Relaxed surfaces of Bi6PbO12 (P1)

Miller indices refer to the conventional cell with roughly a = 6.9 Å, b = 6.7 Å, c = 6.7 Å, alpha = 99.5°, beta = 99.9°, gamma = 99.1°. A slab's termination, or an adsorbate's site, needn't be the most stable one. Unless it was free, the lattice is the bulk crystal's, which may come from another functional.

A (1-10) slab (18 Bi, 36 O and 3 Pb atoms), relaxed in r2SCAN with the first 23 atoms held:
57
Lattice="6.6401 0 0 2.2672 8.4718 0 0 0 29.5173" pbc="T T F"
O 4.716 3.146 11.727
Bi 3.463 5.449 11.897
Bi 6.654 7.431 12.425
O 3.136 1.26 12.837
O 7.664 5.485 12.976
Bi 1.115 0.541 13.288
O 4.764 6.969 13.492
O 6.838 2.669 13.689
Pb 4.605 2.418 13.921
O 5.383 0.133 14.085
O 3.166 4.056 14.151
Bi 7.782 4.371 14.755
O 5.786 4.623 15.306
O 1.374 0.249 15.43
Bi 4.392 6.314 15.609
O 1.821 6.05 15.835
O 4.312 1.839 15.979
Bi 7.878 8.188 16.254
O 1.366 3.221 16.486
O 5.861 7.514 16.922
Bi 2.341 1.345 17.092
Bi 5.532 3.327 17.62
O 4.281 5.628 18.032
Bi 5.601 3.086 7.393
O 6.357 1.179 7.797
O 4.434 5.621 7.796
Bi 2.459 4.768 8.134
O 3.789 2.797 8.363
O 7.946 6.75 8.465
O 6.675 4.093 8.866
Pb 5.8 6.755 8.937
O 4.393 8.381 9.117
Bi 0.021 0.035 9.479
O 4.593 0.158 10.054
O 2.517 4.429 10.176
Bi 3.196 1.869 10.327
O 0.637 1.652 10.681
O 5.482 5.883 10.84
Bi 6.724 3.771 11.106
O 2.493 7.31 11.188
O 6.506 1.346 18.086
Bi 2.242 4.951 18.441
O 3.634 2.792 18.748
O 8.015 7.014 18.756
Pb 5.773 6.885 19.115
O 4.263 8.458 19.219
O 6.561 4.506 19.264
Bi 6.628 0.25 19.916
O 4.568 0.376 20.228
O 2.45 4.7 20.582
Bi 3.3 2.067 20.719
O 0.616 2.035 20.805
O 5.396 6.156 21.091
Bi 6.656 4.026 21.345
O 2.634 7.554 21.552
O 4.665 3.431 21.681
Bi 3.563 5.731 22.012

A (01-1) slab (18 Bi, 36 O and 3 Pb atoms), relaxed in r2SCAN with the first 22 atoms held:
57
Lattice="6.8832 0 0 2.2349 8.3238 0 0 0 29.2287" pbc="T T F"
O 4.727 3.179 11.407
Pb 3.531 5.246 11.798
Bi 6.704 7.25 12.33
O 3.201 1.063 12.798
O 7.773 5.394 12.883
Bi 1.09 0.491 13.139
O 4.706 6.584 13.275
O 7.403 2.594 13.439
O 3.175 4.129 13.729
Bi 4.676 2.32 13.792
O 5.589 0.024 13.94
Bi 8.017 4.225 14.593
O 6.023 4.464 15.237
O 1.289 0.069 15.409
Bi 4.448 6.066 15.427
O 1.788 5.787 15.838
O 4.223 1.737 15.856
Bi 8.021 7.935 16.111
O 1.452 3.019 16.327
O 5.857 7.398 16.507
Pb 2.426 1.14 16.898
Bi 5.599 3.145 17.431
Bi 5.621 2.973 7.385
O 4.333 5.251 7.792
O 6.558 1.189 7.933
Bi 2.36 4.632 8.136
O 3.81 2.54 8.297
O 8.521 6.584 8.551
Bi 5.705 6.572 8.732
O 6.698 4.022 8.838
O 4.307 8.157 9.199
Bi 2.237 8.288 9.547
O 4.836 0.148 10.205
Bi 3.291 1.754 10.225
O 2.407 4.219 10.25
O 5.409 5.824 10.724
O 0.53 1.507 10.902
Bi 6.851 3.69 10.99
O 2.485 7.099 11.395
O 6.78 1.203 17.918
O 4.67 5.296 17.946
Bi 2.167 4.6 18.178
O 3.426 2.443 18.404
O 8.018 6.676 18.458
O 4.319 8.195 18.731
Bi 5.906 6.759 18.841
O 7.016 4.083 18.907
Bi 6.795 0.109 19.666
O 4.672 0.246 19.807
O 2.414 4.108 20.379
Bi 3.288 1.928 20.491
O 0.638 1.74 20.723
O 5.691 5.956 20.697
O 4.91 3.191 20.986
Bi 6.955 3.795 21.028
O 2.656 7.086 21.026
Pb 3.776 5.321 21.735

A (111) slab (24 Bi, 48 O and 4 Pb atoms), relaxed in r2SCAN with the first 32 atoms held:
76
Lattice="10.2017 0 0 -5.1664 9.0182 0 0 0 26.3861" pbc="T T F"
O -1.962 5.647 10.953
O 0.589 7.848 10.996
O 1.282 4.274 11.116
Bi 2.214 6.36 11.438
Bi -0.864 3.79 11.475
Bi -1.577 7.817 11.472
Bi -0.002 0.006 11.571
Bi 6.546 1.167 11.675
Pb 2.777 2.625 11.748
Bi 5.864 5.187 11.713
O 3.808 4.502 12.039
O 6.876 3.306 12.139
O 4.28 1.132 12.16
O 0.858 1.779 12.591
O -3.995 7.736 12.725
O 3.313 8.739 12.803
O -0.66 4.45 13.622
O 1.679 6.448 13.583
O -1.282 7.406 13.675
O 3.187 2.735 14.13
O 5.739 4.937 14.172
O 6.432 1.363 14.292
Bi 7.364 3.449 14.615
Bi 3.572 4.906 14.649
Bi 4.286 0.878 14.651
Bi -0.018 6.113 14.748
Bi 0.812 2.275 14.889
Bi -3.673 7.274 14.851
Pb 2.76 8.731 14.925
O 8.958 1.59 15.215
O 1.824 0.395 15.316
O 4.264 7.239 15.337
O 6.731 3.551 7.366
O 3.55 4.034 7.36
O 4.515 1.024 7.5
O 3.441 8.614 7.895
O -3.608 6.895 8.011
O 0.713 1.82 8.064
Bi 2.234 0.034 8.217
Bi 8.852 1.694 8.265
Bi 4.995 2.899 8.273
Bi 4.125 6.717 8.37
Bi 1.696 3.94 8.55
Bi 0.617 8.496 8.604
Pb -2.67 5.185 8.672
O -1.011 4.018 9.019
O 2.155 6.116 9.121
O -1.314 7.854 9.091
O 6.083 1.461 9.545
O 3.182 2.698 9.621
O 5.648 4.489 9.626
O 1.705 0.215 10.31
O 8.918 1.287 10.464
O 4.434 7.283 10.467
O -1.82 5.663 15.838
O 0.706 7.899 15.813
O 1.112 4.84 16.028
O 4.328 1.586 16.819
O 6.864 3.181 16.769
O 4.104 4.656 16.859
O 2.839 8.932 17.14
O 1.084 2.277 17.22
O -3.849 7.257 17.245
Bi 4.325 6.686 17.7
Bi 8.355 2.019 17.84
Bi 2.566 0.951 17.897
Pb -2.375 5.827 17.921
Bi 0.791 8.236 18.013
Bi 5.17 3.193 18.119
Bi 1.147 4.407 18.127
O 1.861 6.491 18.331
O -1.037 4.253 18.39
O -1.205 7.447 18.433
O 5.906 5.059 18.808
O 6.555 1.96 19.055
O 3.419 2.661 19.063

A (21-3) slab (36 Bi, 72 O and 6 Pb atoms), relaxed in r2SCAN with the first 38 atoms held:
114
Lattice="9.5337 0 0 -2.9081 15.8232 0 0 0 24.9579" pbc="T T F"
O 5.217 4.794 11.119
O 7.606 6.502 11.104
O 2.575 6.596 11.261
Bi 6.432 2.164 11.446
O 0.568 4.701 11.422
O 4.39 9.474 11.493
Bi 3.265 11.235 11.517
O 6.944 13.184 11.525
Bi 0.029 13.599 11.509
Bi 6.385 15.642 11.512
Bi 3.05 4.462 11.647
Pb 0.188 6.82 11.583
Bi 6.504 8.877 11.603
O -0.409 9.055 11.63
O 2.221 13.057 11.609
O 4.121 1.796 11.675
O 8.882 2.013 11.768
O 6.811 0.071 11.912
O 1.901 0.197 11.916
O 4.474 12.116 13.041
O 2.085 10.409 13.056
O -0.557 12.21 13.198
Bi -0.195 3.391 13.446
Bi 6.161 5.433 13.449
Bi 3.3 7.778 13.384
O 6.969 10.316 13.359
O 1.258 15.088 13.43
Bi 3.041 1.027 13.454
O 1.997 2.848 13.546
O 6.72 2.975 13.462
Pb 6.589 12.434 13.521
Bi 3.372 14.492 13.54
O 0.989 7.411 13.612
Bi -0.082 10.077 13.584
O 5.993 14.67 13.568
O 5.75 7.628 13.705
O 3.679 5.685 13.849
O 8.303 5.811 13.854
O 1.032 11.182 7.528
Bi 0.017 6.682 7.615
O 3.7 9.305 7.616
O 3.968 1.947 7.678
Bi 2.974 4.288 7.667
O -1.189 9.122 7.694
Bi 6.179 2.5 7.803
O 5.461 11.46 7.76
Bi -2.793 15.739 7.754
Bi 6.24 9.244 7.873
Bi 0.38 13.227 7.88
O 0.565 4.642 8.014
O 2.875 6.345 8.023
O 7.525 6.298 7.987
Pb 3.207 11.251 7.994
O 2.705 13.312 8.009
O 8.48 1.606 8.128
O -1.861 13.361 8.1
O 5.156 4.463 8.226
O 5.57 14.586 9.129
O 1.33 0.715 9.262
Bi -0.015 10.005 9.303
O 5.809 1.137 9.394
Bi 3.153 7.869 9.416
Bi 6.362 12.493 9.419
Bi 0.011 3.148 9.505
O 7.377 3.703 9.457
O 0.569 7.553 9.473
O 5.468 7.562 9.525
Pb 3.425 1.229 9.594
O 2.691 3.442 9.638
Bi 6.392 5.617 9.559
O 0.944 14.911 9.596
O 6.858 10.38 9.792
O -0.083 12.304 9.766
Bi 3.202 14.549 9.781
O 2.304 10.491 9.863
O 4.366 12.35 10.076
O 4.293 2.187 14.698
O 2.086 0.147 15.135
O 8.946 2.105 15.306
O 3.671 8.793 15.32
Bi -0.087 6.574 15.391
O 6.739 0.128 15.482
Pb 6.279 2.32 15.471
Bi 3.118 4.272 15.542
O 0.921 4.73 15.498
Bi 6.21 9.077 15.542
Bi 0.138 13.378 15.51
O 5.768 4.66 15.563
O -1.071 8.493 15.603
O -2.296 12.989 15.55
Bi 6.17 15.532 15.692
Bi 2.966 10.861 15.774
O 2.348 13.483 15.882
O 0.481 11.197 16.168
O 5.017 11.238 16.23
O 1.197 7.657 16.609
O 8.237 5.841 16.928
O 2.26 2.728 17.04
O 5.08 14.151 17.039
Bi 2.589 0.699 17.102
O 5.609 7.571 17.071
O 4.614 0.902 17.181
Bi -0.092 2.994 17.173
Pb 3.315 7.769 17.197
O 7.368 10.33 17.214
O 7.154 2.822 17.267
O 3.532 5.736 17.253
Bi -0.197 9.562 17.328
Bi 3.03 14.861 17.296
Bi 6.219 5.503 17.436
Bi 6.364 12.292 17.378
O -0.147 14.459 17.414
O 0.542 0.819 17.649
O 2.773 9.732 17.679
